Relaxed structures from a DFT study of these cases:
- bulk wurtzite AlN; stress-free
- bulk rock-salt NbN; stress-free
- a shorted capacitor of wurtzite AlN (0001) between N-ended NbN(111) electrodes; 8 cation planes thick, rock-salt NbN strained to fit the film, abrupt single-domain model

They can include metastable forms, forms that only their symmetry keeps from distorting, and reference structures, such as a clean host or a free molecule. Many lattices were held, and may come from another functional. Learned potentials proposed many of the starting structures, and made any amorphous part.

A periodic stack of film and electrode (8 Al, 12 N and 3 Nb atoms), relaxed in r2SCAN+rVV10 with its third lattice vector free:
23
Lattice="3.1007 0 0 -1.5503 2.6853 0 -0.0246 0.0035 28.6407" pbc="T T T"
N 1.534 2.684 1.86
Al 1.534 0.894 2.426
N 1.537 0.895 4.333
Al 1.537 2.685 4.904
N 1.54 2.686 6.81
Al 1.541 0.896 7.383
N 1.543 0.896 9.289
Al -1.557 2.686 9.861
N -1.556 2.686 11.767
Al 1.545 0.896 12.339
N 1.545 0.896 14.245
Al -1.556 2.686 14.817
N -1.556 2.687 16.723
Al 1.545 0.897 17.288
N 1.542 0.9 19.187
Nb -0.01 1.796 20.316
N -0.016 0.005 21.524
Nb 1.53 0.897 22.738
N -0.03 1.79 24.084
Nb 1.51 0.897 25.706
N 3.066 0.004 26.251
N 1.51 0.898 28.072
Al 3.06 0.003 28.589
